Relaxed surfaces of Ba3Ta3O10 (C2/m)

Miller indices refer to the conventional cell with roughly a = 8.1 Å, b = 8.1 Å, c = 14.8 Å, beta = 99.8°. A slab's termination, or an adsorbate's site, needn't be the most stable one. Unless it was free, the lattice is the bulk crystal's, which may come from another functional.

A (001) slab with BaTa3O10 beyond the crystal's formula (22 Ba, 80 O and 24 Ta atoms), relaxed in r2SCAN:
126
Lattice="8.0286 0 0 0 8.0799 0 0 0 43.5745" pbc="T T F"
Ba 0 0.003 7.717
O 1.825 1.839 8.282
O 6.204 1.839 8.282
O 1.819 6.243 8.283
O 6.21 6.243 8.283
Ta 2.005 2.022 10.02
Ta 6.023 2.022 10.02
Ta 2.006 6.06 10.021
Ta 6.023 6.06 10.021
O 2.004 4.04 10.348
O 6.025 4.04 10.348
O 4.014 6.064 10.35
O 1.978 0 10.439
O 6.051 0 10.439
O 0 1.996 10.448
O 4.014 2.016 10.358
O 0 6.084 10.457
Ba 4.014 0.002 12.244
Ba 0 4.041 12.249
Ba 4.014 4.038 12.233
Ba 0 8.079 12.293
O 2.013 2.037 12.551
O 6.016 2.037 12.551
O 2.037 6.045 12.552
O 5.991 6.045 12.552
O 2.012 0 14.52
O 6.017 0 14.52
O 0 2.019 14.548
Ta 2.01 2.021 14.474
O 4.014 2.019 14.515
Ta 6.018 2.021 14.474
O 2.005 4.04 14.534
O 6.024 4.04 14.534
O 0 6.057 14.499
Ta 2.009 6.056 14.474
Ta 6.019 6.056 14.474
O 4.014 6.057 14.565
O 2.044 2.022 16.521
O 5.984 2.022 16.521
O 1.964 6.066 16.521
O 6.064 6.066 16.521
Ba 4.014 0.006 16.62
Ba 0 4.046 16.62
Ba 4.014 4.019 16.593
Ba 0 8.06 16.592
O 0 1.997 18.429
O 4.014 6.037 18.427
O 1.97 0 18.549
O 6.058 0 18.549
O 2.044 4.04 18.548
O 5.985 4.04 18.548
Ta 1.974 1.995 18.748
O 4.014 2.034 18.677
Ta 6.055 1.995 18.748
Ta 2.04 6.035 18.748
Ta 5.988 6.035 18.748
O 0 6.074 18.679
O 1.808 2.091 20.575
O 6.221 2.091 20.575
O 2.207 6.13 20.574
O 5.821 6.13 20.574
Ba 4.014 3.658 21.094
Ba 0 7.697 21.094
Ba 0 2.919 22.481
Ba 4.014 6.959 22.48
O 1.808 0.446 23
O 6.221 0.446 23
O 2.207 4.486 23
O 5.821 4.486 23
Ta 1.974 0.541 24.826
Ta 6.055 0.541 24.826
Ta 2.04 4.581 24.827
Ta 5.988 4.581 24.827
O 4.014 0.503 24.897
O 0 4.543 24.896
O 1.97 2.537 25.025
O 6.058 2.537 25.025
O 2.044 6.577 25.027
O 5.985 6.577 25.027
O 0 0.54 25.145
O 4.014 4.579 25.147
Ba 4.014 2.53 26.955
Ba 0 2.557 26.983
Ba 0 6.571 26.955
Ba 4.014 6.598 26.982
O 2.044 0.515 27.053
O 5.984 0.515 27.053
O 1.964 4.551 27.053
O 6.064 4.551 27.053
O 0 0.518 29.027
O 4.014 4.559 29.009
O 2.005 6.577 29.041
O 6.024 6.577 29.041
Ta 2.01 0.516 29.1
O 4.014 0.518 29.06
Ta 6.018 0.516 29.1
O 2.012 2.537 29.054
O 6.017 2.537 29.054
O 0 4.56 29.075
Ta 2.009 4.561 29.1
Ta 6.019 4.561 29.1
O 2.013 0.5 31.023
O 6.016 0.5 31.023
O 2.037 4.572 31.023
O 5.991 4.572 31.023
Ba 0 2.538 31.282
Ba 4.014 2.535 31.33
Ba 0 6.576 31.326
Ba 4.014 6.579 31.341
O 0 0.541 33.127
O 1.978 2.537 33.135
O 6.051 2.537 33.135
O 0 4.533 33.117
O 4.014 0.52 33.216
O 4.014 4.553 33.225
O 2.004 6.577 33.227
O 6.025 6.577 33.227
Ta 2.005 0.515 33.554
Ta 6.023 0.515 33.554
Ta 2.006 4.556 33.554
Ta 6.023 4.556 33.554
O 1.825 0.698 35.293
O 6.204 0.698 35.293
O 1.819 4.374 35.292
O 6.21 4.374 35.292
Ba 0 2.534 35.858

A (001) slab (6 Ba, 20 O and 6 Ta atoms), relaxed in r2SCAN:
32
Lattice="5.6952 0 0 0.0363 5.6951 0 0 0 28.9924" pbc="T T F"
Ba 0.001 0.001 8.229
O 2.844 -0.001 8.394
O 0.018 2.844 8.394
Ta 2.848 0 10.211
Ta 0.019 2.848 10.211
O 1.405 1.396 10.44
O 4.316 1.389 10.425
O 1.416 4.307 10.425
O 4.328 4.3 10.44
Ba 2.866 2.848 12.344
Ba 0 0 12.404
O 2.847 0 12.493
O 0.018 2.847 12.493
Ta 2.848 0 14.496
O 1.435 1.425 14.497
O 4.277 1.427 14.496
Ta 0.018 2.848 14.496
O 1.454 4.268 14.496
O 4.297 4.27 14.496
O 2.848 0 16.499
O 0.018 2.848 16.499
Ba 0 0 16.588
Ba 2.866 2.847 16.649
O 1.404 1.395 18.553
O 4.315 1.388 18.567
O 1.416 4.307 18.567
O 4.327 4.299 18.553
Ta 2.847 0 18.782
Ta 0.018 2.847 18.782
O 2.851 0.001 20.599
O 0.019 2.851 20.599
Ba 5.731 5.695 20.763

A (001) slab with BaTa3O10 beyond the crystal's formula (22 Ba, 80 O and 24 Ta atoms), relaxed in r2SCAN:
126
Lattice="5.6952 0 0 -0.0725 11.3903 0 0 0 43.5745" pbc="T T F"
Ba 0 0.004 7.926
O 2.809 5.695 8.189
O 2.843 0.001 8.339
O 5.675 2.601 8.285
O -0.054 8.799 8.287
Ta 2.81 5.698 9.897
Ta 5.671 2.896 10.018
Ta -0.052 8.499 10.02
Ta 2.846 0.003 10.13
O 1.389 1.393 10.416
O 4.283 1.399 10.424
O 1.392 4.267 10.363
O 4.247 4.267 10.35
O 1.372 7.129 10.35
O 4.227 7.13 10.355
O 1.336 9.997 10.433
O 4.23 10.003 10.417
Ba 2.825 2.886 12.245
Ba -0.036 5.696 12.225
Ba 2.793 8.512 12.246
Ba 5.694 0.002 12.313
O 2.853 0.012 12.532
O 5.667 2.863 12.546
O 5.63 8.517 12.547
O 2.819 5.708 12.58
Ta 2.847 0.001 14.474
O 1.416 1.429 14.515
O 4.261 1.426 14.543
Ta -0.018 2.855 14.474
O 1.396 4.272 14.519
O 4.241 4.272 14.539
Ta 2.811 5.697 14.483
O 1.379 7.124 14.538
Ta -0.054 8.539 14.475
O 1.361 9.967 14.495
O 4.204 9.966 14.514
O 4.225 7.122 14.57
O 0.005 2.874 16.519
O 2.778 5.672 16.542
O -0.031 8.583 16.519
O 2.744 11.368 16.504
Ba 2.823 2.855 16.619
Ba -0.023 5.683 16.594
Ba 2.787 8.55 16.62
Ba -0.06 11.379 16.59
O 4.275 1.408 18.423
O 4.242 7.108 18.431
O 1.389 1.398 18.544
O 4.23 9.997 18.544
O 4.27 4.298 18.552
O 1.349 7.098 18.55
Ta 5.67 2.807 18.747
O 1.384 4.28 18.681
Ta 2.851 5.702 18.744
Ta 5.634 8.504 18.748
O 1.35 9.982 18.674
Ta 2.888 0.01 18.751
O 2.94 0.193 20.575
O 5.484 2.75 20.573
O 2.898 5.891 20.574
O 5.449 8.46 20.574
Ba 0.235 5.423 21.089
Ba 0.2 11.123 21.101
Ba 3.624 2.06 22.485
Ba 3.587 7.751 22.473
O 0.962 1.592 23.001
O 4.071 4.734 23.002
O 0.919 7.291 22.999
O 4.033 10.413 23
Ta 1.008 1.781 24.83
Ta 3.885 4.676 24.828
Ta 0.972 7.474 24.823
Ta 3.848 10.369 24.827
O 2.476 3.203 24.893
O 2.437 8.891 24.9
O 2.51 0.385 25.024
O 5.285 3.186 25.023
O 2.471 6.086 25.03
O 5.252 8.876 25.031
O 5.312 0.375 25.143
O 5.28 6.075 25.152
O 1.082 1.811 27.033
Ba 3.883 1.8 26.98
Ba 1.036 4.629 26.956
Ba 3.847 7.495 26.985
Ba 1 10.324 26.954
O 3.855 4.609 27.055
O 1.043 7.505 27.07
O 3.818 10.29 27.056
O 2.481 0.36 29.036
O 5.329 0.362 29.005
O 5.313 3.212 29.036
O 5.293 6.057 29.032
Ta 1.048 1.787 29.091
O 2.463 3.211 29.055
Ta 3.878 4.628 29.1
O 2.444 6.054 29.06
Ta 1.013 7.482 29.101
O 2.426 8.907 29.08
O 5.278 8.907 29.061
Ta 3.841 10.335 29.1
O 1.041 1.776 30.995
O 3.888 4.62 31.028
O 1.007 7.471 31.043
O 3.852 10.357 31.028
Ba 3.895 1.787 31.349
Ba 1.034 4.598 31.33
Ba 3.86 7.481 31.261
Ba 0.994 10.361 31.329
O 2.451 8.876 33.141
O 2.487 0.354 33.224
O 5.328 0.354 33.219
O 2.467 3.216 33.212
O 5.307 3.216 33.224
O 2.471 6.09 33.158
O 5.272 6.084 33.151
O 5.253 8.87 33.157
Ta 1.013 7.48 33.444
Ta 3.884 4.587 33.556
Ta 3.839 10.374 33.555
Ta 1.049 1.785 33.678
O 1.016 7.482 35.236
O 3.88 4.883 35.29
O 3.841 10.075 35.288
O 1.05 1.788 35.386
Ba 3.859 7.48 35.648

A (001) slab with Ba3TaO6 beyond the crystal's formula (18 Ba, 56 O and 16 Ta atoms), relaxed in r2SCAN:
90
Lattice="8.0286 0 0 0 8.0799 0 0 0 34.6503" pbc="T T F"
Ba 0 4.032 7.975
Ba 4.014 4.026 7.997
Ba 4.014 8.071 7.967
O 2.114 2.156 8.106
O 5.914 2.156 8.106
O 2.166 5.936 8.108
O 5.862 5.936 8.108
Ta 1.989 1.995 9.998
Ta 6.039 1.995 9.998
O 0 6.017 10.005
Ta 1.991 6.075 9.999
Ta 6.037 6.075 9.999
O 2.05 8.078 10.033
O 5.979 8.078 10.033
O 4.014 2 10.067
O 0 2.053 10.066
O 1.99 4.039 10.091
O 6.039 4.039 10.091
O 4.014 6.071 10.135
O 2.039 2.015 12.062
O 5.99 2.015 12.062
Ba 4.014 4.016 12.131
O 1.953 6.074 12.065
O 6.076 6.074 12.065
Ba 0 8.061 12.123
Ba 4.014 0.006 12.177
Ba 0 4.046 12.175
O 0 1.993 13.971
O 4.014 6.034 13.967
O 2.045 4.038 14.087
O 5.984 4.038 14.087
O 1.967 8.079 14.09
O 6.062 8.079 14.09
O 4.014 2.031 14.217
O 0 6.073 14.221
Ta 1.974 1.992 14.286
Ta 6.055 1.992 14.286
Ta 2.039 6.033 14.285
Ta 5.989 6.033 14.285
O 1.809 2.09 16.113
O 6.22 2.09 16.113
O 2.208 6.129 16.112
O 5.821 6.129 16.112
Ba 4.014 3.658 16.633
Ba 0 7.697 16.631
Ba 0 2.92 18.02
Ba 4.014 6.959 18.017
O 1.809 0.447 18.537
O 6.22 0.447 18.537
O 2.208 4.488 18.538
O 5.821 4.488 18.538
Ta 1.974 0.545 20.364
O 4.014 0.505 20.434
Ta 6.055 0.545 20.364
O 0 4.544 20.429
Ta 2.039 4.584 20.366
Ta 5.989 4.584 20.366
O 1.967 2.538 20.56
O 6.062 2.538 20.56
O 2.045 6.579 20.563
O 5.984 6.579 20.563
O 0 0.544 20.679
O 4.014 4.582 20.683
Ba 4.014 2.531 22.473
Ba 0 2.556 22.527
Ba 0 6.571 22.475
Ba 4.014 6.601 22.519
O 2.039 0.522 22.588
O 5.99 0.522 22.588
O 1.953 4.542 22.586
O 6.076 4.542 22.586
O 4.014 4.545 24.515
O 0 0.484 24.584
O 4.014 0.537 24.583
O 2.05 2.539 24.618
O 5.979 2.539 24.618
O 0 4.599 24.646
O 1.99 6.577 24.559
O 6.039 6.577 24.559
Ta 1.989 0.541 24.652
Ta 6.039 0.541 24.652
Ta 1.991 4.542 24.651
Ta 6.037 4.542 24.651
O 2.114 0.381 26.545
O 5.914 0.381 26.545
O 2.166 4.681 26.542
O 5.862 4.681 26.542
Ba 4.014 2.546 26.683
Ba 0 6.584 26.675
Ba 4.014 6.59 26.654
